Relaxed structures from a DFT study of the Si vacancy at the C core of the basal 90° Shockley partial in SiC (P63mc)

They can include metastable forms and reference structures, such as a clean host or a free molecule. Learned potentials proposed many of the starting structures, and made any amorphous part.

The defect in the dipole's cell (C448Si447, charge -2), relaxed in r2SCAN:
895
Lattice="19.5304 -20.1947 -1.4829 17.7455 20.1947 1.5496 0 0 12.3107" pbc="T T T"
Si 5.353 -2.244 -0.064
C 19.105 -17.97 -0.015
Si 20.902 -17.346 -0.016
C 20.985 -15.451 0.001
C 15.691 -15.424 0
Si 17.462 -14.802 0.005
Si 22.779 -14.829 0.005
C 17.5 -12.907 0.021
C 22.816 -12.923 0.025
Si 15.736 -12.275 0.022
Si 21.043 -12.287 0.025
Si 26.394 -12.323 0.041
C 10.43 -10.409 0.033
C 15.737 -10.395 0.037
C 21.054 -10.392 0.04
C 26.402 -10.403 0.047
Si 13.963 -9.774 0.039
Si 19.274 -9.759 0.041
Si 24.623 -9.75 0.046
C 8.652 -7.937 0.021
C 29.975 -7.83 0.05
C 31.816 -5.322 0.034
Si 6.952 -4.825 -0.001
Si 28.182 -4.568 0.039
C 7.037 -2.95 -0.033
C 33.74 -2.815 0.011
C 28.172 -2.596 0.014
Si 31.97 -2.148 -0.002
C 13.943 -7.896 0.055
C 19.252 -7.864 0.056
C 24.619 -7.833 0.058
Si 10.423 -7.336 0.053
Si 15.697 -7.253 0.06
Si 21.024 -7.23 0.059
Si 26.403 -7.176 0.059
C 10.418 -5.484 0.084
C 15.646 -5.37 0.078
C 20.97 -5.34 0.075
C 26.386 -5.257 0.07
Si 12.146 -4.806 0.084
Si 17.393 -4.725 0.078
Si 22.739 -4.691 0.08
C 12.101 -2.926 0.112
C 17.28 -2.834 0.092
C 22.619 -2.799 0.101
Si 15.485 -2.213 0.098
Si 20.792 -2.185 0.095
Si 26.217 -2.064 0.108
C 15.269 -0.331 0.107
C 20.566 -0.303 0.107
Si 13.458 0.299 0.123
Si 18.763 0.322 0.098
Si 10.362 -2.345 0.199
C 25.812 -0.221 0.231
Si 24.034 0.365 0.15
C 10.044 -0.446 0.571
C 8.416 -0.499 1.204
C 2.942 -0.317 1.441
C 29.641 -0.191 1.379
Si 4.78 0.291 1.406
C 11.022 0.334 1.4
C 4.942 2.183 1.448
Si 6.786 2.757 1.446
Si 18.245 -17.334 1.525
C 23.659 -15.474 1.539
C 18.33 -15.441 1.541
Si 14.832 -14.777 1.542
Si 20.112 -14.813 1.543
C 7.799 -5.46 1.549
C 4.449 -2.869 1.481
C 31.004 -2.761 1.547
Si 7.939 -2.335 1.491
Si 2.724 -2.212 1.477
Si 34.673 -2.186 1.545
Si 29.211 -2.039 1.523
C 34.886 -0.293 1.516
Si 36.685 0.332 1.524
Si 31.415 0.383 1.47
C 31.589 2.275 1.521
Si 33.359 2.88 1.532
Si 28.165 3.014 1.537
C 6.823 4.668 1.491
Si 8.635 5.262 1.541
C 8.64 7.203 1.542
C 12.207 9.768 1.545
Si 10.431 10.431 1.538
C 15.803 12.305 1.534
C 21.108 12.289 1.544
Si 17.588 12.93 1.535
Si 22.881 12.899 1.549
Si 12.243 12.971 1.53
C 17.649 14.822 1.52
C 22.923 14.776 1.534
Si 14.101 15.483 1.514
Si 19.441 15.453 1.519
C 19.56 17.349 1.496
Si 17.816 17.995 1.493
C 25.49 -12.952 1.572
C 14.858 -12.892 1.558
C 20.153 -12.913 1.561
Si 13.091 -12.269 1.56
Si 18.384 -12.283 1.562
Si 23.716 -12.298 1.568
C 13.089 -10.401 1.574
C 18.39 -10.394 1.577
C 23.728 -10.392 1.581
Si 11.314 -9.797 1.574
Si 16.614 -9.763 1.579
Si 21.945 -9.755 1.582
Si 27.295 -9.753 1.589
C 11.304 -7.934 1.588
C 16.59 -7.874 1.594
C 21.93 -7.852 1.596
C 27.299 -7.823 1.595
Si 7.778 -7.323 1.556
Si 13.056 -7.288 1.596
Si 18.353 -7.241 1.597
Si 23.71 -7.209 1.599
Si 29.082 -7.171 1.588
C 13.021 -5.417 1.618
C 18.296 -5.355 1.613
C 23.667 -5.312 1.614
C 29.095 -5.237 1.579
Si 9.565 -4.862 1.632
Si 14.747 -4.737 1.618
Si 20.055 -4.712 1.617
Si 30.927 -4.659 1.571
Si 25.447 -4.642 1.617
C 14.642 -2.836 1.632
C 19.933 -2.821 1.632
C 25.348 -2.747 1.645
Si 18.124 -2.199 1.632
Si 23.484 -2.152 1.643
C 12.475 -0.277 1.634
C 17.914 -0.315 1.638
Si 16.098 0.306 1.646
Si 21.408 0.337 1.65
C 10.619 1.895 1.555
C 15.937 2.201 1.619
C 21.245 2.231 1.623
C 26.428 2.389 1.622
Si 12.336 2.744 1.6
Si 17.698 2.834 1.616
Si 22.986 2.875 1.624
C 12.24 4.652 1.575
C 17.614 4.725 1.594
C 22.921 4.763 1.6
C 28.179 4.87 1.553
Si 14.022 5.318 1.582
Si 19.379 5.364 1.595
Si 24.666 5.43 1.592
Si 29.947 5.45 1.553
C 13.992 7.229 1.565
C 19.34 7.259 1.578
C 24.645 7.304 1.581
C 29.955 7.323 1.569
Si 12.204 7.851 1.558
Si 17.559 7.877 1.573
Si 22.872 7.898 1.58
Si 28.18 7.925 1.571
C 17.552 9.769 1.557
C 22.861 9.773 1.569
Si 15.777 10.402 1.55
Si 21.094 10.401 1.56
Si 26.401 10.392 1.575
C 9.604 -3.019 1.713
Si 12.845 -2.218 1.652
C 23.199 -0.278 1.679
Si 26.631 0.531 1.808
C 5.634 -0.355 2.922
Si 7.538 0.212 2.861
Si 28.817 0.541 2.888
C 7.042 -2.929 3.04
Si 5.35 -2.24 3.01
C 32.249 -0.264 3.018
Si 2.074 0.32 2.982
C 7.682 2.104 2.97
C 2.242 2.212 3
Si 4.058 2.822 2.993
Si 5.935 5.323 3.033
C 16.899 17.361 3.034
C 19.105 -17.971 3.062
Si 20.902 -17.348 3.061
C 20.986 -15.452 3.079
C 15.691 -15.424 3.078
Si 17.463 -14.802 3.082
Si 22.779 -14.83 3.082
C 17.501 -12.907 3.098
C 22.817 -12.923 3.102
Si 15.736 -12.275 3.1
Si 21.044 -12.288 3.102
Si 26.396 -12.329 3.116
C 10.431 -10.409 3.109
C 15.737 -10.395 3.114
C 21.054 -10.392 3.117
C 26.404 -10.406 3.124
Si 13.963 -9.774 3.116
Si 19.274 -9.759 3.119
Si 24.624 -9.752 3.123
C 8.654 -7.938 3.096
C 13.942 -7.896 3.132
C 19.252 -7.864 3.134
C 24.619 -7.834 3.135
C 29.975 -7.832 3.127
Si 10.425 -7.336 3.126
Si 15.696 -7.253 3.134
Si 21.024 -7.23 3.137
Si 26.403 -7.177 3.137
C 26.386 -5.257 3.148
C 31.816 -5.322 3.112
Si 6.955 -4.811 3.075
Si 28.182 -4.568 3.117
C 33.741 -2.815 3.088
C 28.172 -2.596 3.092
Si 31.971 -2.148 3.076
Si 34.039 0.347 3.051
C 34.208 2.239 3.069
C 29.009 2.398 3.06
Si 9.56 2.586 3.066
Si 30.764 2.94 3.065
C 9.543 4.565 3.067
C 14.93 4.697 3.127
C 20.274 4.738 3.137
C 25.546 4.832 3.132
C 30.814 4.818 3.088
Si 11.319 5.26 3.106
Si 16.704 5.345 3.129
Si 22.031 5.382 3.136
Si 27.301 5.465 3.1
C 11.311 7.197 3.095
C 16.669 7.246 3.112
C 21.997 7.271 3.12
C 27.296 7.33 3.108
Si 9.534 7.847 3.081
Si 14.881 7.858 3.106
Si 20.222 7.884 3.115
Si 25.522 7.917 3.117
C 9.539 9.777 3.076
C 14.882 9.762 3.09
C 20.211 9.77 3.101
C 25.515 9.781 3.113
Si 13.105 10.407 3.083
Si 18.441 10.403 3.093
Si 23.745 10.397 3.105
C 13.128 12.321 3.071
C 18.463 12.299 3.077
C 23.75 12.274 3.092
Si 14.921 12.94 3.07
Si 20.241 12.922 3.079
C 14.979 14.836 3.055
C 20.298 14.81 3.062
Si 22.081 15.432 3.064
Si 16.781 15.463 3.054
C 10.422 -5.488 3.154
C 15.645 -5.371 3.15
C 20.969 -5.34 3.152
Si 12.145 -4.791 3.16
Si 17.391 -4.724 3.154
Si 22.739 -4.691 3.157
C 12.113 -2.919 3.194
C 17.273 -2.834 3.167
C 22.617 -2.799 3.178
Si 15.471 -2.214 3.177
Si 20.79 -2.185 3.173
Si 26.217 -2.064 3.186
C 15.217 -0.337 3.168
C 20.563 -0.303 3.186
Si 13.344 0.268 3.226
Si 18.758 0.32 3.177
Si 24.034 0.365 3.228
C 13.24 2.159 3.161
C 18.601 2.214 3.158
C 23.862 2.26 3.167
Si 15.008 2.801 3.156
Si 20.353 2.849 3.158
Si 25.57 2.963 3.159
Si 10.396 -2.233 3.29
C 25.812 -0.221 3.309
C 8.188 -0.44 4.434
C 2.921 -0.319 4.514
C 29.642 -0.191 4.456
Si 4.747 0.288 4.481
Si 31.416 0.383 4.547
C 4.934 2.18 4.526
Si 6.778 2.757 4.528
C 18.009 19.891 4.544
Si 18.246 -17.335 4.603
C 23.659 -15.473 4.618
C 18.331 -15.442 4.618
Si 14.832 -14.777 4.62
Si 20.112 -14.814 4.621
C 25.491 -12.951 4.65
C 14.858 -12.892 4.636
C 20.153 -12.914 4.638
Si 13.091 -12.27 4.638
Si 18.384 -12.283 4.64
Si 23.716 -12.298 4.645
Si 7.775 -7.33 4.629
C 7.79 -5.473 4.619
Si 30.927 -4.66 4.648
C 4.441 -2.87 4.555
C 31.005 -2.761 4.624
Si 7.903 -2.311 4.586
Si 2.716 -2.213 4.552
Si 34.673 -2.187 4.622
Si 29.212 -2.039 4.601
C 34.886 -0.293 4.593
Si 36.685 0.331 4.601
C 10.411 1.939 4.632
C 31.59 2.275 4.598
Si 33.36 2.88 4.61
Si 28.165 3.014 4.615
C 6.821 4.666 4.569
C 28.179 4.869 4.63
Si 8.638 5.241 4.607
Si 29.947 5.45 4.63
C 8.642 7.191 4.614
C 13.983 7.216 4.644
C 29.955 7.322 4.646
Si 12.2 7.845 4.634
Si 17.557 7.874 4.649
Si 28.18 7.925 4.649
C 12.206 9.765 4.622
C 17.552 9.767 4.633
C 22.861 9.773 4.644
Si 10.43 10.429 4.615
Si 15.777 10.4 4.626
Si 21.095 10.402 4.637
C 15.803 12.304 4.611
C 21.109 12.291 4.621
Si 17.587 12.93 4.612
Si 22.883 12.903 4.626
Si 12.243 12.97 4.607
C 17.648 14.822 4.596
C 22.925 14.782 4.61
Si 14.101 15.483 4.591
Si 19.44 15.453 4.595
C 19.558 17.349 4.569
Si 17.815 17.995 4.568
C 13.089 -10.402 4.651
C 18.39 -10.394 4.654
C 23.728 -10.392 4.659
Si 11.314 -9.798 4.651
Si 16.614 -9.762 4.656
Si 21.945 -9.755 4.659
Si 27.294 -9.754 4.666
C 11.303 -7.936 4.663
C 16.589 -7.873 4.671
C 21.93 -7.852 4.673
C 27.299 -7.823 4.673
Si 13.054 -7.287 4.673
Si 18.352 -7.241 4.675
Si 23.71 -7.209 4.676
Si 29.081 -7.172 4.665
C 13.022 -5.417 4.695
C 18.295 -5.355 4.69
C 23.667 -5.312 4.691
C 29.095 -5.237 4.657
Si 9.551 -4.872 4.683
Si 14.756 -4.749 4.698
Si 20.053 -4.712 4.694
Si 25.447 -4.642 4.695
C 9.57 -3.038 4.749
C 14.666 -2.87 4.72
C 19.93 -2.821 4.709
C 25.348 -2.747 4.722
Si 12.887 -2.243 4.74
Si 18.118 -2.201 4.708
Si 23.484 -2.152 4.72
C 17.897 -0.318 4.711
Si 10.155 -0.062 4.726
Si 16.068 0.298 4.715
Si 21.408 0.337 4.726
C 15.929 2.193 4.696
C 21.245 2.23 4.7
C 26.429 2.389 4.699
Si 12.245 2.668 4.677
Si 17.691 2.829 4.692
Si 22.986 2.875 4.701
C 12.209 4.613 4.655
C 17.61 4.721 4.671
C 22.921 4.763 4.677
Si 14 5.295 4.66
Si 19.376 5.362 4.671
Si 24.666 5.43 4.67
C 19.339 7.257 4.655
C 24.645 7.304 4.657
Si 22.872 7.898 4.656
Si 26.401 10.392 4.651
C 12.57 -0.418 4.763
C 23.199 -0.278 4.757
Si 26.631 0.531 4.885
Si 7.344 0.215 5.938
C 5.528 -0.358 6.035
Si 28.817 0.541 5.965
C 19.105 -17.971 6.141
Si 20.902 -17.348 6.141
Si 6.941 -4.837 6.143
C 7.006 -2.97 6.108
Si 5.322 -2.253 6.095
C 32.25 -0.264 6.096
Si 2.068 0.318 6.066
Si 34.04 0.346 6.129
C 7.634 2.103 6.083
C 2.239 2.211 6.08
C 34.209 2.239 6.147
C 29.009 2.398 6.137
Si 4.055 2.822 6.075
Si 30.765 2.939 6.142
Si 5.935 5.326 6.112
C 13.128 12.321 6.147
Si 14.921 12.94 6.146
C 14.979 14.836 6.133
C 20.295 14.809 6.139
Si 22.077 15.43 6.14
Si 16.781 15.463 6.131
C 16.9 17.361 6.111
C 20.986 -15.452 6.157
C 15.691 -15.424 6.156
Si 17.463 -14.802 6.159
Si 22.779 -14.829 6.161
C 17.501 -12.908 6.176
C 22.817 -12.923 6.18
Si 15.736 -12.275 6.177
Si 21.044 -12.287 6.18
Si 26.393 -12.323 6.195
C 10.43 -10.41 6.187
C 15.737 -10.395 6.192
C 21.054 -10.392 6.195
C 26.402 -10.403 6.202
Si 13.963 -9.775 6.193
Si 19.274 -9.759 6.196
Si 24.623 -9.75 6.201
C 8.65 -7.942 6.173
C 13.942 -7.897 6.209
C 19.252 -7.864 6.211
C 24.618 -7.833 6.213
C 29.974 -7.831 6.204
Si 10.421 -7.339 6.2
Si 15.697 -7.256 6.214
Si 21.024 -7.23 6.214
Si 26.402 -7.177 6.214
C 10.411 -5.49 6.225
C 15.647 -5.377 6.234
C 20.969 -5.34 6.229
C 26.386 -5.257 6.225
C 31.816 -5.322 6.189
Si 12.141 -4.806 6.238
Si 17.392 -4.726 6.234
Si 22.739 -4.691 6.235
Si 28.182 -4.568 6.194
C 33.742 -2.815 6.166
C 28.173 -2.596 6.169
Si 20.789 -2.185 6.249
Si 31.971 -2.148 6.153
Si 18.753 0.319 6.249
C 13.218 2.146 6.231
C 18.6 2.213 6.233
C 23.863 2.26 6.244
Si 9.512 2.617 6.166
Si 14.995 2.797 6.224
Si 20.353 2.849 6.234
Si 25.571 2.963 6.236
C 9.523 4.58 6.164
C 14.925 4.694 6.203
C 20.274 4.737 6.214
C 25.546 4.832 6.209
C 30.814 4.818 6.165
Si 11.311 5.261 6.182
Si 16.701 5.342 6.203
Si 22.031 5.381 6.212
Si 27.301 5.465 6.177
C 11.309 7.197 6.172
C 16.668 7.244 6.188
C 21.997 7.27 6.197
C 27.296 7.33 6.186
Si 9.533 7.845 6.156
Si 14.88 7.858 6.179
Si 20.221 7.883 6.191
Si 25.522 7.916 6.194
C 9.538 9.775 6.152
C 14.882 9.762 6.165
C 20.211 9.769 6.177
C 25.514 9.78 6.19
Si 13.105 10.407 6.158
Si 18.441 10.402 6.169
Si 23.743 10.395 6.182
C 18.462 12.298 6.153
C 23.747 12.27 6.169
Si 20.239 12.921 6.156
C 12.084 -2.929 6.276
C 17.279 -2.836 6.25
C 22.617 -2.799 6.255
Si 10.316 -2.404 6.336
Si 15.479 -2.217 6.256
Si 26.217 -2.064 6.263
C 15.234 -0.338 6.271
C 20.56 -0.303 6.26
Si 13.362 0.249 6.268
Si 24.035 0.365 6.305
C 25.812 -0.221 6.386
C 9.807 -0.599 6.618
C 8.26 -0.569 7.317
C 29.642 -0.191 7.534
C 4.432 -2.878 7.642
Si 7.878 -2.392 7.639
Si 2.709 -2.215 7.638
C 2.904 -0.319 7.611
Si 4.716 0.294 7.581
Si 31.416 0.383 7.625
C 4.921 2.186 7.617
Si 6.762 2.772 7.618
C 19.557 17.349 7.649
Si 17.813 17.994 7.646
C 18.006 19.89 7.624
Si 18.245 -17.334 7.682
C 23.657 -15.47 7.7
C 18.33 -15.441 7.696
Si 14.832 -14.777 7.697
Si 20.112 -14.813 7.699
C 14.858 -12.892 7.713
C 20.153 -12.913 7.716
C 25.49 -12.947 7.731
Si 13.091 -12.269 7.715
Si 18.384 -12.283 7.717
Si 23.715 -12.296 7.724
C 13.088 -10.401 7.729
C 18.39 -10.394 7.732
C 23.727 -10.39 7.737
Si 11.313 -9.798 7.729
Si 16.614 -9.764 7.734
Si 21.944 -9.754 7.737
Si 27.294 -9.751 7.744
C 11.301 -7.934 7.741
Si 7.769 -7.341 7.707
Si 29.081 -7.171 7.742
C 7.78 -5.488 7.698
C 29.095 -5.237 7.734
Si 30.927 -4.659 7.726
C 31.005 -2.762 7.702
Si 34.673 -2.187 7.701
Si 29.212 -2.039 7.678
C 34.886 -0.293 7.673
Si 36.685 0.331 7.682
C 31.59 2.275 7.676
Si 33.36 2.88 7.687
Si 28.165 3.014 7.693
C 6.815 4.677 7.655
C 12.233 4.659 7.734
C 17.612 4.723 7.747
C 28.179 4.869 7.708
Si 8.629 5.263 7.693
Si 14.015 5.319 7.736
Si 19.377 5.363 7.747
Si 24.666 5.43 7.747
Si 29.947 5.45 7.708
C 8.639 7.203 7.695
C 13.991 7.23 7.722
C 19.34 7.258 7.732
C 24.645 7.304 7.735
C 29.955 7.322 7.724
Si 12.202 7.851 7.709
Si 17.558 7.875 7.725
Si 22.872 7.897 7.733
Si 28.18 7.925 7.726
C 12.206 9.768 7.698
C 17.552 9.768 7.71
C 22.86 9.771 7.721
Si 10.43 10.43 7.692
Si 15.777 10.401 7.702
Si 21.092 10.399 7.714
Si 26.4 10.389 7.728
C 15.802 12.304 7.688
C 21.104 12.286 7.698
Si 17.587 12.929 7.689
Si 22.877 12.894 7.703
Si 12.243 12.97 7.684
C 17.648 14.822 7.674
C 22.913 14.769 7.687
Si 14.102 15.483 7.669
Si 19.439 15.452 7.673
C 16.59 -7.875 7.75
C 21.93 -7.851 7.751
C 27.298 -7.822 7.75
Si 13.054 -7.291 7.751
Si 18.353 -7.242 7.753
Si 23.709 -7.209 7.754
C 13.02 -5.421 7.774
C 18.297 -5.356 7.769
C 23.667 -5.311 7.769
Si 9.544 -4.91 7.774
Si 14.753 -4.749 7.774
Si 20.055 -4.712 7.772
Si 25.447 -4.642 7.772
C 9.55 -3.088 7.85
C 14.652 -2.86 7.797
C 19.934 -2.821 7.788
C 25.348 -2.746 7.8
Si 12.864 -2.259 7.817
Si 18.125 -2.2 7.786
Si 23.484 -2.152 7.797
C 17.911 -0.316 7.793
C 23.199 -0.278 7.833
Si 16.091 0.304 7.792
Si 21.408 0.337 7.802
C 10.498 2.073 7.76
C 15.93 2.198 7.768
C 21.245 2.23 7.776
C 26.428 2.389 7.777
Si 12.293 2.751 7.758
Si 17.693 2.832 7.766
Si 22.987 2.875 7.778
C 22.921 4.763 7.754
C 12.557 -0.385 7.873
Si 10.689 0.179 7.994
Si 26.631 0.531 7.963
Si 7.491 0.202 8.947
Si 28.817 0.54 9.042
C 5.613 -0.359 9.075
C 7.682 2.104 9.137
C 19.103 -17.97 9.22
Si 20.899 -17.345 9.22
C 20.984 -15.45 9.236
C 15.691 -15.424 9.233
Si 17.463 -14.802 9.237
Si 22.777 -14.827 9.24
Si 6.94 -4.845 9.227
C 7.011 -2.977 9.193
C 33.741 -2.815 9.244
C 28.172 -2.596 9.247
Si 5.334 -2.251 9.167
Si 31.971 -2.148 9.231
C 32.249 -0.264 9.174
Si 2.065 0.32 9.154
Si 34.039 0.346 9.208
C 2.237 2.213 9.163
C 34.208 2.239 9.225
C 29.009 2.398 9.215
Si 4.051 2.827 9.159
Si 30.764 2.939 9.22
C 30.814 4.818 9.243
Si 5.932 5.332 9.195
Si 9.532 7.853 9.237
C 9.538 9.78 9.231
C 14.883 9.767 9.243
Si 13.105 10.41 9.236
Si 18.44 10.402 9.247
C 13.128 12.322 9.225
C 18.46 12.298 9.231
C 23.742 12.263 9.247
Si 14.921 12.94 9.224
Si 20.237 12.919 9.234
C 14.979 14.836 9.211
C 20.292 14.806 9.218
Si 22.074 15.423 9.22
Si 16.782 15.463 9.21
C 16.9 17.361 9.191
C 17.501 -12.907 9.253
C 22.816 -12.921 9.259
Si 15.736 -12.275 9.255
Si 21.043 -12.286 9.258
Si 26.393 -12.32 9.275
C 10.43 -10.409 9.265
C 15.737 -10.395 9.27
C 21.054 -10.391 9.273
C 26.402 -10.401 9.28
Si 13.963 -9.775 9.271
Si 19.273 -9.759 9.274
Si 24.622 -9.749 9.279
C 8.65 -7.942 9.253
C 13.942 -7.897 9.288
C 19.252 -7.864 9.289
C 24.618 -7.832 9.291
C 29.974 -7.83 9.282
Si 10.422 -7.344 9.285
Si 15.697 -7.256 9.291
Si 21.024 -7.23 9.292
Si 26.402 -7.176 9.292
C 10.414 -5.495 9.315
C 15.647 -5.375 9.309
C 20.97 -5.34 9.307
C 26.386 -5.256 9.303
C 31.816 -5.321 9.267
Si 12.142 -4.811 9.317
Si 17.394 -4.726 9.31
Si 22.739 -4.691 9.313
Si 28.182 -4.568 9.272
C 17.28 -2.835 9.325
C 22.619 -2.799 9.334
Si 15.483 -2.217 9.331
Si 20.793 -2.185 9.328
Si 26.217 -2.064 9.341
C 15.252 -0.334 9.345
C 20.566 -0.303 9.339
Si 18.764 0.322 9.327
C 13.246 2.169 9.309
C 18.603 2.215 9.308
C 23.862 2.26 9.322
Si 9.547 2.682 9.261
Si 15.018 2.813 9.302
Si 20.355 2.85 9.31
Si 25.57 2.963 9.314
C 9.53 4.617 9.252
C 14.936 4.707 9.281
C 20.275 4.739 9.291
C 25.545 4.832 9.287
Si 11.322 5.287 9.263
Si 16.709 5.35 9.282
Si 22.032 5.382 9.29
Si 27.301 5.465 9.255
C 11.312 7.212 9.251
C 16.672 7.25 9.266
C 21.998 7.27 9.275
C 27.296 7.33 9.264
Si 14.885 7.867 9.258
Si 20.222 7.883 9.269
Si 25.522 7.916 9.272
C 20.21 9.768 9.255
C 25.514 9.779 9.268
Si 23.741 10.39 9.26
C 12.086 -2.93 9.355
Si 10.323 -2.395 9.405
Si 13.423 0.276 9.373
Si 24.034 0.365 9.382
C 25.812 -0.221 9.464
C 9.904 -0.567 9.691
C 8.323 -0.546 10.385
C 29.641 -0.191 10.612
Si 4.777 0.291 10.644
C 4.445 -2.871 10.719
Si 7.899 -2.374 10.712
Si 2.721 -2.213 10.714
C 2.94 -0.318 10.68
Si 31.416 0.383 10.703
C 4.942 2.183 10.687
Si 6.786 2.761 10.685
C 6.823 4.672 10.729
Si 14.102 15.483 10.747
C 19.556 17.348 10.732
Si 17.813 17.994 10.728
C 18.004 19.89 10.708
Si 18.244 -17.333 10.759
C 23.659 -15.472 10.774
C 18.329 -15.44 10.774
Si 14.832 -14.777 10.775
Si 20.11 -14.812 10.777
C 14.858 -12.892 10.791
C 20.152 -12.912 10.794
C 25.49 -12.949 10.807
Si 13.091 -12.27 10.793
Si 18.384 -12.282 10.795
Si 23.715 -12.297 10.802
C 13.088 -10.402 10.807
C 18.39 -10.393 10.81
C 23.728 -10.391 10.814
Si 11.314 -9.798 10.808
Si 16.614 -9.762 10.812
Si 21.945 -9.755 10.815
Si 27.294 -9.75 10.822
C 11.303 -7.935 10.823
C 16.589 -7.873 10.828
C 21.93 -7.852 10.829
C 27.298 -7.822 10.828
Si 7.774 -7.334 10.788
Si 13.056 -7.291 10.829
Si 18.353 -7.241 10.831
Si 23.709 -7.209 10.832
Si 29.082 -7.17 10.821
C 7.79 -5.476 10.781
C 18.297 -5.355 10.846
C 23.667 -5.312 10.847
C 29.095 -5.237 10.812
Si 20.055 -4.712 10.85
Si 30.927 -4.659 10.804
C 31.004 -2.761 10.78
Si 34.672 -2.187 10.779
Si 29.212 -2.039 10.756
C 34.885 -0.293 10.752
Si 36.683 0.332 10.762
C 10.529 2.09 10.83
C 15.946 2.203 10.844
C 31.589 2.275 10.754
Si 12.317 2.774 10.838
Si 17.704 2.837 10.843
Si 33.359 2.88 10.765
Si 28.165 3.014 10.77
C 12.243 4.674 10.809
C 17.617 4.727 10.825
C 22.921 4.763 10.833
C 28.179 4.869 10.786
Si 8.633 5.27 10.78
Si 14.025 5.329 10.814
Si 19.381 5.365 10.826
Si 24.666 5.43 10.825
Si 29.947 5.45 10.786
C 8.64 7.208 10.778
C 13.995 7.237 10.799
C 19.342 7.259 10.81
C 24.645 7.304 10.813
C 29.955 7.322 10.802
Si 12.205 7.856 10.79
Si 17.561 7.878 10.804
Si 22.872 7.897 10.812
Si 28.18 7.925 10.804
C 12.207 9.772 10.777
C 17.553 9.77 10.789
C 22.86 9.77 10.801
Si 10.43 10.432 10.77
Si 15.777 10.403 10.781
Si 21.092 10.398 10.793
Si 26.4 10.388 10.808
C 15.802 12.306 10.767
C 21.103 12.285 10.777
Si 17.587 12.929 10.768
Si 22.876 12.892 10.782
Si 12.243 12.971 10.762
C 17.648 14.822 10.753
C 22.913 14.766 10.767
Si 19.439 15.451 10.753
C 13.023 -5.42 10.851
Si 9.553 -4.886 10.862
Si 14.756 -4.748 10.852
Si 25.447 -4.642 10.85
C 9.574 -3.048 10.941
C 14.659 -2.858 10.87
C 19.934 -2.821 10.865
C 25.349 -2.746 10.878
Si 12.878 -2.253 10.891
Si 18.126 -2.2 10.864
Si 23.485 -2.152 10.876
C 12.597 -0.371 10.943
C 17.919 -0.316 10.868
C 23.2 -0.278 10.912
Si 16.11 0.31 10.871
Si 21.409 0.338 10.881
C 21.245 2.231 10.854
C 26.428 2.389 10.855
Si 22.986 2.875 10.856
Si 26.631 0.531 11.041
Si 10.742 0.207 11.105
Si 7.551 0.212 12.057
Si 28.817 0.541 12.12
C 5.655 -0.356 12.158
Si 2.08 0.32 12.222
C 7.701 2.107 12.21
C 2.242 2.213 12.236
Si 4.059 2.824 12.23
C 32.248 -0.264 12.252
Si 34.037 0.347 12.285
C 34.207 2.239 12.303
C 29.009 2.398 12.293
Si 9.577 2.653 12.336
Si 30.764 2.939 12.298
C 9.542 4.601 12.335
C 30.814 4.818 12.321
Si 5.934 5.327 12.269
Si 11.327 5.283 12.344
Si 27.301 5.465 12.333
C 11.313 7.21 12.329
C 16.674 7.252 12.345
C 27.296 7.33 12.341
Si 9.534 7.855 12.317
Si 14.886 7.867 12.338
Si 20.222 7.884 12.348
C 9.539 9.781 12.31
C 14.884 9.768 12.323
C 20.21 9.769 12.334
C 25.515 9.78 12.347
Si 13.105 10.41 12.316
Si 18.441 10.403 12.326
Si 23.743 10.393 12.339
C 13.128 12.323 12.304
C 18.461 12.299 12.31
C 23.746 12.268 12.325
Si 14.922 12.94 12.303
Si 20.239 12.92 12.312
C 14.979 14.837 12.289
C 20.296 14.809 12.297
Si 22.079 15.428 12.299
Si 16.781 15.463 12.288
C 16.899 17.36 12.27
C 13.276 2.183 12.374
C 18.603 2.216 12.389
C 23.862 2.26 12.4
Si 15.035 2.822 12.378
Si 20.355 2.851 12.39
Si 25.57 2.963 12.392
C 14.943 4.713 12.358
C 20.275 4.739 12.37
C 25.545 4.832 12.365
Si 16.714 5.354 12.361
Si 22.032 5.382 12.369
C 21.998 7.271 12.354
Si 25.522 7.916 12.35
C 18.012 19.891 13.78
